Relaxed point defects in LiMgBO3 (C2/c)

Each is one defect in a periodic cell, named by the atoms that it adds and removes. Nearby atoms may have rearranged, and its site needn't be the most stable one. Unless it was free, the lattice is the bulk crystal's, which may come from another functional.

One O vacancy (B16Li16Mg16O47, charge +2), loosely relaxed in r2SCAN:
95
Lattice="10.2183 0 0.9039 5.1091 -8.9475 0.452 -4.0349 0 -10.2786" pbc="T T T"
B 4.293 -7.775 -9.063
O 0.517 -2.958 -9.027
O 2.988 -7.479 -8.86
Mg -0.77 -1.484 -8.723
Mg 1.71 -5.961 -8.57
O 5.651 -2.933 -8.611
B 1.808 -2.964 -8.514
O 5.088 -8.566 -8.361
O 8.221 -7.611 -8.371
Li -0.72 -4.296 -8.45
O 2.467 -4.162 -8.358
Mg 4.36 -1.417 -8.364
Li 1.82 -8.853 -8.168
Mg 7.338 -5.913 -8.061
O 2.399 -1.773 -8.112
Li 4.288 -4.114 -8.031
B 6.921 -2.895 -8.042
Li 6.857 -8.919 -7.869
B 9.49 -7.471 -7.825
O 7.633 -4.052 -7.849
O 10.244 -8.579 -7.605
O 7.461 -1.697 -7.608
O 9.909 -6.185 -7.476
O -0.711 -1.74 -6.627
O 1.809 -6.225 -6.485
Li 2.407 -4.405 -6.282
B -0.141 -2.955 -6.244
O 4.418 -1.761 -6.197
O 6.832 -6.251 -6.14
O 4.33 -4.169 -6.11
B 2.421 -7.394 -6.035
Mg 2.424 -1.495 -6.004
O 6.758 -8.632 -5.802
Li 7.517 -4.362 -5.795
B 4.983 -2.97 -5.829
B 7.429 -7.46 -5.704
O 1.145 -2.99 -5.724
Li 4.887 -8.922 -5.588
Li 10.123 -8.876 -5.613
O 3.689 -7.328 -5.462
Mg 4.995 -5.878 -5.5
O 9.383 -4.128 -5.521
Mg 7.515 -1.496 -5.49
O 11.988 -8.593 -5.252
Mg 10.074 -5.942 -5.307
O 8.719 -7.421 -5.182
O 6.231 -3.017 -5.231
O 2.512 -1.471 -3.931
O -0.617 -0.324 -3.758
Mg 1.227 -2.979 -3.662
O 5.087 -5.962 -3.545
Mg 3.737 -7.445 -3.372
O 1.828 -4.836 -3.388
O 7.603 -1.498 -3.43
Li 1.227 -0.106 -3.356
B 3.767 -1.502 -3.338
Mg 8.826 -7.553 -3.225
O 10.115 -6.076 -3.213
Mg 6.322 -2.989 -3.151
O 4.417 -0.303 -3.098
B 6.386 -5.959 -3.041
Li 3.711 -4.537 -3.043
O 7.07 -4.797 -2.91
O 4.332 -2.707 -2.948
B 8.898 -1.512 -2.933
Li 6.318 -0.089 -2.903
O 6.978 -7.177 -2.667
B 11.394 -6.028 -2.651
Li 8.931 -4.565 -2.699
O 9.469 -2.707 -2.506
O 11.981 -7.206 -2.209
O 1.302 -2.741 -1.535
O 3.861 -7.214 -1.263
O 1.151 -0.365 -1.342
O 3.647 -4.817 -1.062
B 1.844 -1.533 -1.122
Li 4.423 -0.172 -1.105
O 6.391 -2.738 -1.035
B 4.361 -5.967 -0.884
O 6.269 -0.359 -0.863
Li 6.977 -4.524 -0.804
Mg 4.4 -3 -0.801
Mg 6.756 -7.455 -0.679
B 6.957 -1.525 -0.666
Li 9.504 -0.109 -0.659
O 8.87 -4.856 -0.551
O 3.104 -1.493 -0.541
Li 12.029 -4.549 -0.44
Mg 9.545 -2.964 -0.403
O 5.643 -5.896 -0.35
Mg 12.099 -7.524 -0.135
O 8.783 -7.231 -0.104
B 9.504 -5.965 -0.141
O 8.247 -1.485 -0.136
O 10.801 -6.003 0.295

One O vacancy (B16Li16Mg16O47, charge +1, atomic moments summing to 0.3 μB), loosely relaxed in r2SCAN:
95
Lattice="10.2183 0 0.9039 5.1091 -8.9475 0.452 -4.0349 0 -10.2786" pbc="T T T"
B 4.338 -7.653 -8.953
O 0.511 -2.98 -9.03
O 2.975 -7.513 -8.843
Mg -0.776 -1.489 -8.748
O 5.631 -2.96 -8.605
Mg 1.774 -5.959 -8.548
Li -0.761 -4.381 -8.508
B 1.797 -2.961 -8.504
Mg 4.336 -1.474 -8.352
O 5.09 -8.592 -8.347
O 8.174 -7.459 -8.347
O 2.481 -4.139 -8.331
Li 1.77 -8.877 -8.23
Mg 6.934 -5.936 -8.077
O 2.367 -1.755 -8.111
Li 4.337 -4.292 -8.028
B 6.905 -2.94 -8.041
Li 6.876 -8.887 -7.871
B 9.46 -7.43 -7.819
O 7.592 -4.111 -7.85
O 10.141 -8.605 -7.641
O 7.456 -1.736 -7.624
O 10.015 -6.215 -7.44
O -0.722 -1.738 -6.642
O 1.845 -6.212 -6.44
Li 2.404 -4.388 -6.26
B -0.152 -2.953 -6.257
O 4.412 -1.748 -6.197
B 2.425 -7.411 -6.039
O 6.875 -6.236 -6.026
O 4.285 -4.141 -6.015
Mg 2.424 -1.492 -5.996
O 6.795 -8.625 -5.795
Li 7.521 -4.378 -5.815
B 4.966 -2.958 -5.802
Li 4.916 -8.901 -5.734
Li 10.105 -8.864 -5.657
B 7.467 -7.449 -5.662
O 1.131 -2.973 -5.722
Mg 4.971 -5.913 -5.587
O 3.691 -7.396 -5.457
O 9.388 -4.13 -5.535
Mg 7.508 -1.485 -5.506
O 11.964 -8.591 -5.298
Mg 10.096 -5.944 -5.321
O 8.766 -7.445 -5.154
O 6.233 -2.998 -5.237
O 2.52 -1.468 -3.919
Mg 1.224 -2.979 -3.662
O -0.611 -0.334 -3.71
O 5.095 -5.988 -3.589
Mg 3.751 -7.461 -3.383
O 1.859 -4.829 -3.414
O 7.61 -1.478 -3.435
B 3.773 -1.495 -3.32
Li 1.236 -0.094 -3.347
Mg 8.853 -7.537 -3.196
O 10.132 -6.054 -3.212
Mg 6.335 -2.978 -3.166
B 6.382 -5.967 -3.064
Li 3.743 -4.54 -3.096
O 4.414 -0.297 -3.057
O 4.349 -2.701 -2.954
O 7.046 -4.792 -2.914
B 8.902 -1.513 -2.925
Li 6.318 -0.081 -2.862
O 6.99 -7.173 -2.663
B 11.417 -6.02 -2.66
Li 8.915 -4.581 -2.667
O 9.461 -2.719 -2.514
O 12.003 -7.204 -2.233
O 1.291 -2.742 -1.539
O 3.878 -7.207 -1.264
O 1.158 -0.365 -1.337
O 3.691 -4.813 -1.09
B 1.843 -1.538 -1.125
O 6.387 -2.712 -1.045
Li 4.421 -0.134 -1.022
B 4.394 -5.967 -0.886
Li 6.969 -4.519 -0.82
Mg 4.409 -2.995 -0.809
O 6.296 -0.326 -0.831
B 6.964 -1.509 -0.658
Li 9.509 -0.107 -0.65
Mg 6.814 -7.467 -0.642
O 8.838 -4.846 -0.589
O 3.106 -1.512 -0.553
Li 12.062 -4.548 -0.446
Mg 9.538 -2.987 -0.392
O 5.673 -5.907 -0.347
Mg 12.115 -7.465 -0.121
O 8.802 -7.222 -0.091
B 9.491 -5.943 -0.144
O 8.253 -1.496 -0.133
O 10.83 -5.955 0.151

One Li vacancy (B16Li15Mg16O48, charge -1), loosely relaxed in r2SCAN:
95
Lattice="10.2183 0 0.9039 5.1091 -8.9475 0.452 -4.0349 0 -10.2786" pbc="T T T"
O 0.463 -2.949 -9.068
O 3.052 -7.501 -8.813
Mg -0.804 -1.493 -8.784
Li -0.748 -4.444 -8.586
O 5.702 -2.907 -8.644
Mg 1.85 -5.945 -8.529
B 1.725 -2.941 -8.478
Li 1.721 -8.876 -8.28
B 4.336 -7.474 -8.256
O 8.147 -7.384 -8.346
Mg 4.283 -1.611 -8.309
O 2.364 -4.105 -8.245
O 5.016 -8.657 -8.093
Mg 6.803 -5.888 -8.119
O 2.291 -1.722 -8.09
B 6.921 -2.928 -8.036
Li 6.89 -8.836 -7.817
B 9.43 -7.457 -7.804
O 4.885 -6.292 -7.831
O 7.595 -4.11 -7.83
O 10.031 -8.679 -7.621
O 7.477 -1.721 -7.597
O 10.075 -6.288 -7.41
O -0.718 -1.758 -6.612
O 1.876 -6.221 -6.391
Li 2.458 -4.363 -6.344
B -0.152 -2.972 -6.24
O 4.362 -1.804 -6.19
Li 4.967 -8.87 -6.038
B 2.4 -7.446 -6.005
Mg 2.393 -1.482 -5.976
O 6.931 -6.2 -5.948
O 6.827 -8.593 -5.754
Mg 4.928 -5.955 -5.802
Li 7.533 -4.383 -5.815
O 1.125 -2.98 -5.689
B 4.917 -2.984 -5.704
Li 10.035 -8.893 -5.595
B 7.497 -7.409 -5.572
O 4.177 -4.13 -5.616
O 3.677 -7.496 -5.458
O 9.404 -4.153 -5.539
Mg 7.52 -1.476 -5.514
O 11.901 -8.603 -5.29
Mg 10.113 -5.969 -5.308
O 6.236 -2.976 -5.251
O 8.783 -7.435 -5.031
O 2.508 -1.475 -3.896
O 5.067 -5.991 -3.674
Li 3.81 -4.454 -3.651
Mg 1.22 -2.987 -3.642
O -0.654 -0.338 -3.595
Mg 3.786 -7.453 -3.382
O 1.925 -4.809 -3.39
O 7.61 -1.485 -3.442
Li 1.217 -0.072 -3.351
B 3.786 -1.505 -3.349
O 10.191 -5.979 -3.231
Mg 6.33 -2.989 -3.174
O 4.474 -0.333 -3.166
B 6.339 -5.989 -3.131
Mg 8.888 -7.458 -2.965
O 4.346 -2.719 -2.963
O 7.016 -4.81 -2.947
B 8.892 -1.513 -2.899
Li 6.345 -0.069 -2.894
O 6.919 -7.194 -2.732
B 11.466 -5.984 -2.676
Li 8.894 -4.556 -2.702
O 9.457 -2.725 -2.529
O 12.027 -7.189 -2.267
O 1.306 -2.723 -1.547
O 1.17 -0.341 -1.311
O 3.869 -7.207 -1.249
O 6.371 -2.715 -1.067
B 1.856 -1.516 -1.136
Li 4.429 -0.084 -1.083
O 3.689 -4.84 -0.902
Li 6.987 -4.544 -0.871
O 8.964 -7.208 -0.826
B 4.415 -5.99 -0.829
Mg 4.395 -3.016 -0.843
O 6.309 -0.322 -0.844
O 8.86 -4.819 -0.711
B 6.957 -1.519 -0.662
Mg 6.985 -7.471 -0.599
O 3.132 -1.492 -0.589
Li 9.51 -0.105 -0.627
B 9.523 -5.985 -0.46
Li 12.119 -4.559 -0.485
O 5.722 -5.961 -0.336
Mg 9.548 -3.019 -0.348
Mg 12.103 -7.437 -0.124
O 8.231 -1.537 -0.119
O 10.796 -5.95 0.099

One Mg vacancy (B16Li16Mg15O48, charge -2), loosely relaxed in r2SCAN:
95
Lattice="10.2183 0 0.9039 5.1091 -8.9475 0.452 -4.0349 0 -10.2786" pbc="T T T"
O 0.528 -2.929 -9.051
O 3.134 -7.52 -8.866
Mg -0.804 -1.474 -8.788
Li -0.681 -4.46 -8.554
O 5.627 -2.972 -8.598
O 2.651 -3.927 -8.515
B 1.828 -2.857 -8.543
O 8.103 -7.525 -8.424
B 4.349 -7.462 -8.28
Mg 4.281 -1.524 -8.322
Li 1.741 -8.651 -8.248
Mg 6.934 -5.957 -8.076
Li 4.373 -4.466 -8.143
O 2.289 -1.629 -8.066
O 5.041 -8.64 -8.029
B 6.904 -2.939 -8.041
O 4.953 -6.258 -7.872
O 7.594 -4.109 -7.857
Li 6.862 -8.812 -7.758
B 9.369 -7.461 -7.803
O 10.054 -8.647 -7.616
O 7.442 -1.716 -7.65
O 9.801 -6.27 -7.338
O -0.73 -1.769 -6.632
Li 2.413 -4.469 -6.548
B -0.149 -2.982 -6.269
O 4.368 -1.772 -6.194
O 1.845 -6.207 -6.107
Li 4.967 -8.892 -6.039
O 6.941 -6.252 -5.958
O 4.283 -4.162 -6.036
Mg 2.405 -1.496 -5.972
B 2.399 -7.431 -5.935
Mg 4.943 -5.997 -5.766
B 4.946 -2.984 -5.825
O 6.817 -8.62 -5.689
Li 7.533 -4.445 -5.652
O 1.14 -2.996 -5.738
Li 10.059 -8.87 -5.605
O 3.717 -7.54 -5.457
B 7.508 -7.446 -5.528
O 9.406 -4.154 -5.544
Mg 7.509 -1.482 -5.541
Mg 10.114 -5.99 -5.358
O 11.921 -8.603 -5.28
O 6.221 -2.976 -5.275
O 8.789 -7.475 -4.996
O 2.505 -1.53 -3.896
O 5.039 -5.948 -3.672
Mg 1.205 -3.016 -3.677
O -0.655 -0.359 -3.593
O 7.615 -1.515 -3.454
Mg 3.784 -7.466 -3.4
B 3.786 -1.53 -3.354
O 1.884 -4.81 -3.339
Li 1.231 -0.073 -3.348
B 6.36 -5.983 -3.195
O 10.14 -5.943 -3.183
O 7.108 -4.842 -3.223
Mg 6.355 -3.046 -3.183
O 4.439 -0.342 -3.164
Li 3.751 -4.562 -3.135
Mg 8.872 -7.443 -2.959
O 4.37 -2.734 -2.968
Li 6.324 -0.086 -2.951
B 8.889 -1.531 -2.899
O 6.901 -7.201 -2.795
B 11.433 -5.983 -2.69
Li 8.841 -4.583 -2.618
O 9.452 -2.745 -2.512
O 12.006 -7.201 -2.307
O 1.26 -2.689 -1.519
O 3.816 -7.186 -1.302
O 1.2 -0.298 -1.331
O 6.401 -2.744 -1.067
B 1.847 -1.487 -1.131
Li 4.394 -0.072 -1.116
O 3.646 -4.801 -1.042
O 8.96 -7.182 -0.853
B 4.409 -5.956 -0.945
O 6.287 -0.35 -0.925
Mg 4.42 -3.014 -0.824
B 6.956 -1.523 -0.699
O 5.716 -5.879 -0.63
O 8.792 -4.808 -0.557
O 3.131 -1.502 -0.589
Li 9.524 -0.05 -0.616
Mg 6.948 -7.374 -0.544
B 9.501 -5.978 -0.421
Li 12.044 -4.534 -0.427
Mg 9.516 -2.987 -0.374
Mg 12.066 -7.458 -0.171
Li 6.862 -4.488 -0.107
O 8.227 -1.498 -0.127
O 10.788 -5.944 0.104

One Mg vacancy (B16Li16Mg15O48, charge -1, atomic moments summing to 0.9 μB), loosely relaxed in r2SCAN:
95
Lattice="10.2183 0 0.9039 5.1091 -8.9475 0.452 -4.0349 0 -10.2786" pbc="T T T"
O 0.528 -2.949 -9.053
O 3.142 -7.515 -8.871
Mg -0.808 -1.516 -8.778
O 5.63 -2.985 -8.598
B 1.821 -2.86 -8.55
Li -0.673 -4.449 -8.54
O 2.648 -3.93 -8.513
O 8.109 -7.508 -8.412
Li 1.733 -8.698 -8.251
B 4.363 -7.452 -8.268
Mg 4.289 -1.532 -8.321
Mg 6.933 -5.927 -8.084
Li 4.377 -4.446 -8.118
O 2.292 -1.637 -8.08
O 5 -8.649 -8.04
B 6.909 -2.938 -8.049
O 4.943 -6.26 -7.871
O 7.618 -4.097 -7.878
Li 6.856 -8.813 -7.775
B 9.371 -7.475 -7.806
O 7.433 -1.711 -7.651
O 10.06 -8.645 -7.617
O 9.815 -6.282 -7.337
O -0.733 -1.774 -6.642
Li 2.403 -4.458 -6.542
B -0.15 -2.985 -6.273
O 1.838 -6.221 -6.173
O 4.363 -1.774 -6.206
O 4.279 -4.163 -6.055
Li 4.95 -8.907 -5.995
B 2.397 -7.441 -5.953
O 6.941 -6.245 -5.976
Mg 2.4 -1.492 -5.973
B 4.941 -2.984 -5.831
O 6.808 -8.611 -5.726
Mg 4.946 -5.981 -5.743
O 1.139 -2.998 -5.744
Li 10.055 -8.882 -5.579
Li 7.525 -4.445 -5.597
O 9.402 -4.157 -5.553
O 3.708 -7.521 -5.462
B 7.504 -7.443 -5.548
Mg 7.503 -1.494 -5.536
O 11.927 -8.611 -5.298
Mg 10.1 -5.98 -5.32
O 6.211 -2.979 -5.272
O 8.777 -7.476 -5.002
O 2.504 -1.518 -3.906
O 5.04 -5.95 -3.672
Mg 1.208 -3.011 -3.676
O -0.648 -0.356 -3.598
O 7.617 -1.512 -3.456
Mg 3.782 -7.466 -3.392
B 3.784 -1.527 -3.359
O 1.879 -4.81 -3.337
Li 1.234 -0.075 -3.346
B 6.361 -5.977 -3.197
O 10.143 -5.953 -3.194
O 7.109 -4.838 -3.229
Mg 6.347 -3.037 -3.178
O 4.446 -0.342 -3.168
Li 3.748 -4.562 -3.125
Mg 8.871 -7.451 -2.959
O 4.358 -2.734 -2.967
B 8.892 -1.53 -2.901
Li 6.329 -0.089 -2.942
O 6.899 -7.194 -2.784
B 11.431 -5.984 -2.681
Li 8.843 -4.58 -2.616
O 9.453 -2.743 -2.514
O 12.007 -7.201 -2.305
O 1.264 -2.676 -1.521
O 3.824 -7.188 -1.288
O 1.205 -0.289 -1.303
O 6.403 -2.736 -1.063
B 1.854 -1.483 -1.118
Li 4.403 -0.081 -1.131
O 3.655 -4.806 -1.038
B 4.411 -5.96 -0.927
O 6.291 -0.342 -0.901
O 8.964 -7.186 -0.844
Mg 4.419 -3.01 -0.834
B 6.961 -1.518 -0.687
Mg 6.956 -7.365 -0.607
O 5.716 -5.883 -0.581
O 8.793 -4.813 -0.565
O 3.135 -1.499 -0.572
Li 9.526 -0.059 -0.624
B 9.506 -5.978 -0.421
Li 12.045 -4.524 -0.42
Mg 9.521 -2.99 -0.382
Mg 12.071 -7.451 -0.182
Li 6.879 -4.47 -0.135
O 8.233 -1.5 -0.118
O 10.789 -5.946 0.115

One B vacancy (B15Li16Mg16O48, charge -3), loosely relaxed in r2SCAN:
95
Lattice="10.2183 0 0.9039 5.1091 -8.9475 0.452 -4.0349 0 -10.2786" pbc="T T T"
O 0.107 -3.377 -9.187
Li -3.311 -0.04 -9.162
O 3.014 -7.358 -8.802
Mg -0.562 -1.688 -8.709
Mg 1.75 -5.715 -8.573
O 5.643 -2.873 -8.59
Li 6.867 -8.845 -8.463
O 8.227 -7.381 -8.461
O 2.923 -4.21 -8.473
B 4.291 -7.461 -8.287
Mg 3.972 -1.713 -8.299
O 4.92 -8.673 -8.163
Mg 6.918 -5.999 -8.046
Li 4.577 -4.466 -8.016
B 6.885 -2.93 -7.973
O 2.198 -1.187 -7.876
B 9.472 -7.516 -7.837
O 4.989 -6.337 -7.84
O 10.082 -8.73 -7.717
O 7.399 -4.169 -7.683
O 7.551 -1.767 -7.618
Li 9.289 -4.494 -7.456
O 10.045 -6.347 -7.333
Li 2.543 -4.164 -6.623
O -0.704 -1.796 -6.579
O 1.871 -6.171 -6.343
Li 5.066 -8.922 -6.205
B -0.117 -3.01 -6.219
O 4.297 -1.822 -6.128
B 2.371 -7.416 -6.008
O 6.984 -6.268 -5.959
Mg 2.305 -1.372 -5.998
O 4.4 -4.203 -5.92
Mg 4.979 -6.052 -5.762
Li 10.058 -8.946 -5.735
O 1.15 -2.995 -5.657
B 4.964 -2.967 -5.743
Li 7.472 -4.404 -5.602
O 3.675 -7.528 -5.496
Mg 7.556 -1.421 -5.546
B 7.446 -7.449 -5.402
O 9.396 -4.188 -5.443
Mg 10.105 -6.024 -5.282
O 11.843 -8.565 -5.209
O 6.584 -8.485 -5.192
O 6.252 -2.872 -5.224
O 8.777 -7.536 -4.994
O 2.491 -1.432 -3.84
O 5.082 -6.034 -3.689
Mg 1.226 -2.941 -3.637
O -0.609 -0.371 -3.53
Mg 3.812 -7.523 -3.43
O 1.837 -4.782 -3.372
B 3.784 -1.523 -3.35
O 7.64 -1.457 -3.414
Li 6.348 -8.887 -3.3
Li 3.763 -4.569 -3.268
B 6.375 -5.966 -3.171
O 10.158 -6.027 -3.202
O 7.07 -4.799 -3.213
Mg 6.33 -2.969 -3.167
O 4.334 -2.757 -3.062
O 4.5 -0.361 -3.132
Li 6.353 -0.05 -3.002
Mg 8.89 -7.506 -2.93
B 8.912 -1.524 -2.859
O 6.947 -7.136 -2.658
B 11.441 -5.977 -2.679
Li 8.856 -4.566 -2.648
O 9.454 -2.746 -2.492
O 12.061 -7.171 -2.289
O 1.284 -2.669 -1.505
O 3.916 -7.265 -1.31
O 3.701 -4.904 -1.318
O 6.3 -2.666 -1.12
B 1.873 -1.471 -1.064
Li 4.418 -0.101 -1.135
B 4.424 -6.006 -0.978
O 1.133 -0.309 -1.021
O 8.978 -7.193 -0.797
Mg 4.354 -3.113 -0.764
O 6.276 -0.273 -0.773
O 3.194 -1.462 -0.69
B 6.896 -1.506 -0.66
Mg 6.962 -7.388 -0.575
O 8.859 -4.798 -0.647
Li 12.085 -4.512 -0.473
Li 9.515 -0.122 -0.54
B 9.53 -5.968 -0.431
O 5.659 -5.904 -0.37
Mg 9.544 -2.97 -0.334
Mg 12.156 -7.395 -0.2
O 8.172 -1.565 -0.134
Li 6.931 -4.216 -0.035
O 10.817 -5.938 0.11

One B vacancy (B15Li16Mg16O48, charge -2, atomic moments summing to 0.9 μB), loosely relaxed in r2SCAN:
95
Lattice="10.2183 0 0.9039 5.1091 -8.9475 0.452 -4.0349 0 -10.2786" pbc="T T T"
Li -3.274 -0.097 -9.269
O 0.285 -3.339 -9.165
O 3.034 -7.447 -8.803
Mg -0.493 -1.607 -8.694
O 5.626 -2.857 -8.557
Mg 1.701 -5.979 -8.537
O 2.646 -4.312 -8.486
Li 6.912 -8.89 -8.437
O 8.212 -7.405 -8.435
B 4.312 -7.443 -8.274
Mg 4.119 -1.487 -8.291
O 5.002 -8.613 -8.099
Mg 6.887 -5.999 -8.064
Li 4.429 -4.374 -8.054
B 6.903 -2.935 -7.997
O 4.912 -6.245 -7.879
O 2.279 -1.309 -7.934
B 9.451 -7.463 -7.815
O 7.47 -4.164 -7.79
O 10.153 -8.632 -7.667
O 7.579 -1.774 -7.629
Li 9.332 -4.466 -7.467
O 9.978 -6.275 -7.324
Li 2.43 -4.205 -6.575
O -0.671 -1.761 -6.602
O 1.824 -6.233 -6.379
B -0.115 -2.979 -6.214
Li 5.023 -8.866 -6.129
O 4.361 -1.749 -6.113
B 2.359 -7.438 -5.96
O 6.939 -6.257 -5.974
O 4.325 -4.141 -6.005
Mg 2.338 -1.39 -6.046
Mg 4.946 -5.984 -5.773
B 4.961 -2.941 -5.774
Li 10.065 -8.88 -5.666
Li 7.477 -4.428 -5.588
O 1.148 -2.992 -5.649
Mg 7.567 -1.469 -5.561
O 3.675 -7.492 -5.498
O 9.385 -4.142 -5.47
B 7.436 -7.434 -5.426
Mg 10.068 -5.975 -5.252
O 6.623 -8.511 -5.247
O 6.25 -2.927 -5.245
O 11.834 -8.599 -5.034
O 8.763 -7.476 -4.994
O 2.505 -1.457 -3.849
O 5.067 -5.995 -3.693
Mg 1.237 -2.959 -3.619
O -0.608 -0.364 -3.565
Li 6.358 -8.903 -3.361
Mg 3.805 -7.499 -3.421
O 1.863 -4.801 -3.353
B 3.796 -1.516 -3.357
O 7.658 -1.489 -3.445
B 6.363 -5.967 -3.174
O 10.153 -5.995 -3.186
O 7.081 -4.812 -3.191
Li 3.767 -4.562 -3.201
Mg 6.354 -2.974 -3.158
O 4.505 -0.347 -3.154
Li 11.474 -8.93 -3.013
O 4.356 -2.74 -3.015
Mg 8.876 -7.483 -2.929
B 8.917 -1.529 -2.868
O 6.911 -7.156 -2.677
B 11.439 -5.983 -2.662
Li 8.846 -4.56 -2.592
O 9.469 -2.74 -2.465
O 12.037 -7.197 -2.304
O 1.312 -2.702 -1.469
O 3.865 -7.259 -1.322
O 3.723 -4.88 -1.242
Li 4.44 -0.111 -1.167
O 6.371 -2.694 -1.091
B 4.403 -6.026 -0.951
B 1.888 -1.509 -1.026
O 1.143 -0.348 -1.014
O 8.952 -7.195 -0.81
Mg 4.422 -3.077 -0.827
Li 9.549 -0.119 -0.651
Mg 6.964 -7.43 -0.602
O 8.824 -4.801 -0.563
O 3.204 -1.497 -0.597
B 6.913 -1.513 -0.598
O 6.216 -0.327 -0.626
B 9.509 -5.981 -0.41
Li 12.085 -4.551 -0.441
O 5.638 -5.986 -0.336
Mg 9.547 -2.966 -0.333
Mg 12.105 -7.464 -0.205
Li 6.872 -4.328 -0.096
O 8.22 -1.515 -0.122
O 10.802 -5.97 0.105

One interstitial O atom (B16Li16Mg16O49, charge -2), loosely relaxed in r2SCAN:
97
Lattice="10.2183 0 0.9039 5.1091 -8.9475 0.452 -4.0349 0 -10.2786" pbc="T T T"
O 3.142 -7.329 -9.145
O 0.481 -2.936 -9.024
Mg -0.797 -1.365 -8.71
O 5.22 -8.573 -8.568
Mg 1.835 -5.993 -8.632
O 5.569 -3.043 -8.583
Li 1.929 -8.823 -8.499
Li -0.809 -4.415 -8.526
B 1.769 -2.957 -8.502
O 2.452 -4.135 -8.36
O 8.158 -7.487 -8.291
Mg 4.333 -1.503 -8.306
B 4.189 -7.62 -8.167
O 2.353 -1.765 -8.082
Mg 6.733 -6.078 -8.019
Li 4.305 -4.508 -7.998
B 6.855 -3.037 -8.035
Li 6.878 -8.909 -7.874
B 9.47 -7.453 -7.829
O 7.496 -4.227 -7.814
O 4.795 -6.352 -7.658
O 7.43 -1.823 -7.683
O 10.178 -8.624 -7.646
O 10.046 -6.234 -7.516
O 3.363 -8.422 -7.144
O 1.927 -6.355 -6.629
O -0.707 -1.824 -6.604
Li 2.414 -4.509 -6.291
B -0.134 -3.038 -6.253
O 4.365 -1.764 -6.208
B 2.535 -7.619 -6.118
Mg 2.385 -1.502 -5.984
O 6.893 -6.234 -5.87
O 4.269 -4.134 -5.931
Li 4.791 -8.824 -5.787
Li 7.527 -4.415 -5.762
B 4.95 -2.956 -5.788
O 6.76 -8.623 -5.739
Mg 4.885 -5.992 -5.657
O 1.152 -3.044 -5.705
B 7.469 -7.453 -5.555
O 9.439 -4.227 -5.569
Mg 7.518 -1.367 -5.579
Li 10.061 -8.909 -5.507
Mg 10.206 -6.077 -5.37
O 6.238 -2.934 -5.265
O 8.781 -7.486 -5.093
O 3.578 -7.328 -5.137
O 11.721 -8.573 -4.817
O 2.497 -1.512 -3.903
Mg 1.235 -3.009 -3.63
O -0.645 -0.324 -3.565
O 5.052 -5.904 -3.533
B 3.799 -1.518 -3.381
O 7.65 -1.508 -3.438
Li 1.233 -0.075 -3.396
O 10.237 -5.991 -3.311
O 1.896 -4.821 -3.328
O 4.507 -0.372 -3.308
Mg 3.728 -7.416 -3.25
Mg 6.332 -2.949 -3.196
B 6.37 -5.944 -3.132
Li 3.757 -4.536 -3.083
Mg 8.956 -7.492 -3.02
O 7.08 -4.778 -2.995
O 4.341 -2.733 -2.952
Li 11.489 -8.89 -2.938
B 8.909 -1.509 -2.885
O 6.952 -7.176 -2.819
Li 8.943 -4.568 -2.755
B 11.455 -6.008 -2.64
O 9.494 -2.722 -2.517
O 11.949 -7.183 -2.113
O 1.262 -2.724 -1.493
O 1.183 -0.326 -1.349
O 3.803 -7.176 -1.19
O 6.415 -2.733 -1.059
B 1.846 -1.511 -1.124
O 9.023 -7.183 -0.995
O 3.677 -4.776 -1.016
B 4.385 -5.943 -0.879
Li 6.999 -4.535 -0.926
Mg 7.027 -7.418 -0.756
Mg 4.423 -2.948 -0.816
O 8.86 -4.82 -0.683
O 6.249 -0.372 -0.706
O 3.106 -1.508 -0.574
B 6.956 -1.518 -0.63
Li 9.524 -0.074 -0.613
B 9.517 -6.009 -0.468
O 5.703 -5.903 -0.477
Li 12.031 -4.57 -0.352
Mg 9.521 -3.008 -0.378
Li 9.486 -8.889 -0.168
Mg 12.017 -7.493 -0.086
O 8.258 -1.512 -0.109
O 10.736 -5.991 0.202
